Relaxed surfaces of NbW9 (P4/mmm)

Miller indices refer to the conventional cell with roughly a = 3.2 Å, c = 15.9 Å. A slab's termination, or an adsorbate's site, needn't be the most stable one. Unless it was free, the lattice is the bulk crystal's, which may come from another functional.

A (110) slab (5 Nb and 45 W atoms), relaxed in r2SCAN:
50
Lattice="4.4927 0 0 0 15.9496 0 0 0 23.7653" pbc="T T F"
Nb 0 0 7.295
W 2.246 1.691 7.444
W 2.246 14.258 7.444
W 0 3.226 7.483
W 2.246 4.821 7.477
W 0 6.394 7.488
W 2.246 7.975 7.482
W 0 9.555 7.488
W 2.246 11.129 7.477
W 0 12.724 7.483
Nb 2.246 0 9.594
W 0 1.635 9.616
W 2.246 3.205 9.636
W 0 4.806 9.642
W 2.246 6.387 9.647
W 0 7.975 9.643
W 2.246 9.563 9.647
W 0 11.143 9.642
W 2.246 12.745 9.636
W 0 14.314 9.616
Nb 0 0 11.883
W 2.246 1.638 11.883
W 0 3.204 11.883
W 2.246 4.803 11.883
W 0 6.385 11.883
W 2.246 7.975 11.883
W 0 9.565 11.883
W 2.246 11.146 11.883
W 0 12.746 11.883
W 2.246 14.312 11.883
W 0 1.635 14.149
W 2.246 3.205 14.129
W 0 4.806 14.123
W 2.246 6.387 14.118
W 0 7.975 14.122
W 2.246 9.563 14.118
W 0 11.143 14.123
W 2.246 12.745 14.129
W 0 14.314 14.149
Nb 2.246 0 14.171
W 2.246 1.691 16.321
W 0 3.226 16.283
W 2.246 4.821 16.289
W 0 6.394 16.278
W 2.246 7.975 16.283
W 0 9.555 16.278
W 2.246 11.129 16.289
W 0 12.724 16.283
W 2.246 14.258 16.321
Nb 0 0 16.47

A (001) slab (1 Nb and 9 W atoms), relaxed in r2SCAN with the first 4 atoms held:
10
Lattice="3.1768 0 0 0 3.1768 0 0 0 29.0749" pbc="T T F"
W 1.588 1.588 12.205
W 0 0 13.78
W 1.588 1.588 15.365
W 0 0 16.95
Nb 0 0 7.48
W 1.588 1.588 9.029
W 0 0 10.605
W 1.588 1.588 18.513
W 0 0 20.134
W 1.588 1.588 21.525

A (105) slab (5 Nb and 45 W atoms), relaxed in r2SCAN:
50
Lattice="3.1768 0 0 0 22.5097 0 0 0 23.868" pbc="T T F"
Nb 0 11.335 7.347
W 1.588 0.05 7.545
W 0 2.29 7.542
W 1.588 4.519 7.519
W 0 6.784 7.51
W 1.588 8.999 7.453
W 1.588 13.639 7.512
W 0 15.838 7.533
W 1.588 18.084 7.541
W 0 20.324 7.55
W 0 0.054 9.709
W 1.588 2.288 9.701
W 0 4.538 9.692
W 1.588 6.777 9.653
Nb 0 9.085 9.654
W 1.588 11.36 9.655
W 0 13.57 9.663
W 1.588 15.833 9.691
W 0 18.074 9.694
W 1.588 20.32 9.701
W 1.588 0.047 11.95
W 1.588 4.519 11.926
Nb 0 6.818 11.934
W 1.588 9.117 11.942
W 0 11.344 11.911
W 1.588 13.589 11.918
W 0 15.827 11.925
W 1.588 18.073 11.934
W 0 20.319 11.943
W 0 2.292 11.957
W 0 0.066 14.205
W 1.588 2.276 14.213
Nb 0 4.55 14.214
W 1.588 6.859 14.215
W 0 9.098 14.176
W 1.588 11.348 14.167
W 0 13.582 14.159
W 1.588 15.825 14.167
W 0 18.071 14.174
W 1.588 20.312 14.177
W 1.588 9.116 16.349
W 0 11.346 16.326
W 1.588 13.586 16.323
W 0 15.822 16.318
W 1.588 18.062 16.327
W 0 20.308 16.335
W 1.588 4.637 16.416
W 0 6.852 16.358
W 1.588 22.507 16.356
Nb 0 2.301 16.521

A (111) slab (10 Nb and 90 W atoms), relaxed in r2SCAN:
100
Lattice="4.4927 0 0 0 32.2139 0 0 0 25.9019" pbc="T T F"
Nb 0 0.194 7.513
W 0 18.026 7.738
W 2.246 1.769 7.753
W 0 3.236 7.994
W 2.246 19.435 7.96
W 2.246 4.796 8.169
W 0 20.98 8.171
W 0 6.326 8.389
W 2.246 22.496 8.372
W 2.246 7.864 8.577
W 0 24.055 8.606
W 0 9.427 8.803
W 2.246 25.589 8.837
W 2.246 10.972 9
W 0 27.151 9.069
W 0 12.558 9.228
W 2.246 28.71 9.279
W 2.246 14.07 9.373
W 0 30.247 9.421
Nb 0 15.768 9.459
Nb 2.246 31.846 9.532
W 2.246 17.415 9.705
W 0 1.309 9.864
W 0 18.995 10.035
W 2.246 2.859 10.104
W 0 4.454 10.326
W 2.246 20.579 10.281
W 2.246 6.009 10.533
W 0 22.156 10.52
W 0 7.584 10.736
W 2.246 23.715 10.745
W 2.246 9.148 10.946
W 0 25.286 10.978
W 0 10.715 11.149
W 2.246 26.843 11.204
W 2.246 12.301 11.355
W 0 28.419 11.433
W 0 13.854 11.544
W 2.246 29.952 11.648
Nb 2.246 15.469 11.734
Nb 0 31.574 11.871
W 0 17.083 11.978
W 2.246 0.981 12.102
W 2.246 18.641 12.234
W 0 2.539 12.326
W 2.246 4.13 12.544
W 0 20.234 12.496
W 0 5.699 12.746
W 2.246 21.803 12.727
W 2.246 7.27 12.951
W 0 23.377 12.951
W 0 8.842 13.156
W 2.246 24.952 13.174
W 2.246 10.41 13.358
W 0 26.521 13.406
W 0 12.002 13.576
W 2.246 28.114 13.668
W 2.246 13.559 13.8
W 0 29.672 13.924
Nb 0 15.181 14.031
Nb 2.246 31.286 14.168
W 2.246 16.803 14.254
W 0 0.687 14.358
W 2.246 2.24 14.547
W 0 18.336 14.469
W 2.246 19.911 14.698
W 0 3.826 14.753
W 0 21.469 14.924
W 2.246 5.392 14.956
W 0 6.956 15.165
W 2.246 23.04 15.157
W 2.246 8.532 15.369
W 0 24.598 15.382
W 0 10.087 15.576
W 2.246 26.175 15.621
W 2.246 11.682 15.798
W 0 27.76 15.867
W 0 13.232 16.037
W 2.246 29.339 16.197
Nb 2.246 14.908 16.37
Nb 0 30.987 16.443
W 2.246 0.471 16.529
W 0 16.507 16.481
W 2.246 18.045 16.623
W 0 1.983 16.674
W 0 19.604 16.833
W 2.246 3.568 16.902
W 0 5.114 17.099
W 2.246 21.165 17.065
W 2.246 6.676 17.324
W 0 22.7 17.296
W 0 8.214 17.512
W 2.246 24.259 17.53
W 2.246 9.744 17.733
W 0 25.774 17.731
W 0 11.304 17.908
W 2.246 27.319 17.942
W 2.246 12.771 18.149
W 0 28.729 18.164
Nb 0 14.346 18.389

A (112) slab (5 Nb and 45 W atoms), relaxed in r2SCAN:
50
Lattice="4.4927 0 0 0 16.5702 0 0 0 26.8559" pbc="T T F"
W 0 1.21 7.629
W 2.246 2.594 7.991
W 0 4.106 8.385
W 2.246 5.586 8.774
Nb 0 15.4 9.118
W 0 7.102 9.207
W 2.246 0.426 9.523
W 2.246 8.6 9.639
W 0 1.905 10.009
W 0 10.116 10.059
W 2.246 3.443 10.437
W 2.246 11.639 10.454
W 0 13.115 10.809
W 0 4.964 10.86
Nb 2.246 14.69 11.112
W 2.246 6.479 11.283
W 0 8.002 11.715
W 0 16.296 11.65
W 2.246 1.238 12.122
W 2.246 9.522 12.128
W 0 2.797 12.59
W 0 11.055 12.568
W 2.246 4.319 13.009
W 2.246 12.557 12.978
W 0 5.849 13.428
Nb 0 14.134 13.428
W 2.246 7.379 13.847
W 2.246 15.711 13.878
W 0 0.643 14.288
W 0 8.901 14.266
W 2.246 2.176 14.728
W 2.246 10.46 14.734
W 0 3.696 15.141
W 0 11.972 15.206
W 2.246 5.219 15.572
Nb 2.246 13.579 15.744
W 0 6.734 15.996
W 0 15.154 16.046
W 2.246 0.059 16.402
W 2.246 8.255 16.419
W 0 1.582 16.797
W 0 9.793 16.847
W 2.246 3.098 17.217
W 2.246 11.272 17.333
W 0 4.596 17.649
Nb 0 12.868 17.738
W 2.246 6.112 18.082
W 0 7.592 18.471
W 2.246 9.104 18.865
W 0 10.488 19.227

A (215) slab (8 Nb and 72 W atoms), relaxed in r2SCAN:
80
Lattice="7.1035 0 0 0 17.4599 0 0 0 23.9132" pbc="T T F"
Nb 4.219 3.357 7.442
W 2.074 1.532 7.581
W 6.341 5.268 7.552
W 1.348 6.954 7.595
W 3.483 8.681 7.611
W 5.614 10.403 7.619
W 0.642 12.137 7.617
W 2.778 13.87 7.614
W 4.909 15.604 7.613
W 7.038 17.335 7.609
Nb 1.424 4.03 8.623
W 4.253 0.513 8.719
W 6.381 2.236 8.688
W 3.544 5.827 8.664
W 5.664 7.542 8.713
W 0.693 9.284 8.721
W 2.82 11.017 8.722
W 4.953 12.752 8.713
W 7.086 14.489 8.711
W 2.118 16.217 8.708
W 1.445 1.131 10
W 3.57 2.848 9.972
Nb 5.694 4.63 9.971
W 0.726 6.419 10
W 2.857 8.143 10.029
W 4.989 9.895 10.028
W 0.019 11.626 10.026
W 2.154 13.366 10.02
W 4.286 15.103 10.019
W 6.42 16.842 10.016
W 5.689 1.7 11.274
W 0.718 3.417 11.276
Nb 2.847 5.2 11.282
W 4.978 6.997 11.287
W 0.005 8.716 11.31
W 2.138 10.463 11.292
W 4.269 12.196 11.289
W 6.401 13.937 11.284
W 1.428 15.676 11.282
W 3.56 17.408 11.281
W 0.704 0.52 12.621
W 2.837 2.266 12.603
W 4.967 3.985 12.626
Nb 7.098 5.782 12.631
W 2.123 7.565 12.638
W 4.256 9.282 12.639
W 6.385 11.034 12.632
W 1.413 12.766 12.631
W 3.544 14.505 12.63
W 5.676 16.246 12.624
W 4.956 1.087 13.886
W 7.088 2.839 13.884
W 2.115 4.563 13.914
Nb 4.251 6.352 13.943
W 6.375 8.134 13.941
W 1.396 9.851 13.913
W 3.525 11.6 13.898
W 5.659 13.339 13.895
W 0.687 15.076 13.893
W 2.822 16.816 13.887
W 2.149 1.698 15.192
W 4.281 3.44 15.2
W 6.401 5.155 15.249
W 3.564 8.746 15.225
W 5.692 10.469 15.194
W 0.724 12.225 15.205
W 2.858 13.953 15.202
W 4.992 15.69 15.201
W 0.021 17.425 15.191
Nb 1.417 6.952 15.29
W 4.331 0.579 16.294
W 6.462 2.301 16.302
W 1.494 4.028 16.319
W 0.767 9.45 16.332
W 2.907 11.107 16.304
W 5.036 12.838 16.3
W 0.064 14.572 16.299
W 2.199 16.306 16.296
W 3.603 5.715 16.361
Nb 5.726 7.625 16.472

A (1 1 10) slab (8 Nb and 72 W atoms), relaxed in r2SCAN:
80
Lattice="4.4927 0 0 0 27.5497 0 0 0 23.9807" pbc="T T F"
Nb 0 9.232 7.444
W 0 0.831 7.641
W 0 3.579 7.605
W 0 6.336 7.553
W 0 12.012 7.603
W 0 14.72 7.634
W 0 17.46 7.653
W 0 20.192 7.67
W 0 22.925 7.682
W 0 25.658 7.673
Nb 2.246 7.416 8.636
W 2.246 1.827 8.74
W 2.246 4.568 8.661
W 2.246 10.238 8.702
W 2.246 12.947 8.713
W 2.246 15.69 8.735
W 2.246 18.431 8.758
W 2.246 21.169 8.773
W 2.246 23.907 8.79
W 2.246 26.634 8.768
W 0 2.799 10.013
Nb 0 5.602 9.992
W 0 8.404 9.976
W 0 11.128 9.997
W 0 13.895 10.033
W 0 0.053 10.072
W 0 16.639 10.055
W 0 19.382 10.07
W 0 22.124 10.092
W 0 24.857 10.09
W 2.246 0.944 11.319
Nb 2.246 3.75 11.307
W 2.246 6.558 11.297
W 2.246 9.282 11.268
W 2.246 12.041 11.29
W 2.246 14.78 11.305
W 2.246 17.529 11.327
W 2.246 20.276 11.351
W 2.246 23.013 11.366
W 2.246 25.757 11.377
W 0 7.439 12.604
W 0 10.183 12.615
W 0 12.92 12.63
Nb 0 1.896 12.674
W 0 4.702 12.662
W 0 15.667 12.654
W 0 18.416 12.676
W 0 21.155 12.691
W 0 23.914 12.713
W 0 26.638 12.684
W 2.246 5.593 13.908
W 2.246 8.34 13.891
W 2.246 11.073 13.889
W 2.246 13.814 13.911
W 2.246 16.557 13.925
W 2.246 19.301 13.947
Nb 2.246 0.044 13.989
W 2.246 2.847 13.967
W 2.246 22.068 13.984
W 2.246 24.792 14.004
W 0 3.82 15.241
W 0 6.562 15.213
W 0 9.289 15.191
W 0 12.027 15.208
W 0 14.765 15.223
W 0 17.506 15.245
W 0 1.079 15.32
W 0 20.25 15.267
W 0 22.958 15.279
Nb 0 25.78 15.345
W 2.246 4.816 16.34
W 2.246 7.538 16.308
W 2.246 10.271 16.299
W 2.246 13.004 16.311
W 2.246 15.736 16.327
W 2.246 18.476 16.346
W 2.246 2.067 16.376
W 2.246 21.184 16.378
W 2.246 26.86 16.428
Nb 2.246 23.965 16.536
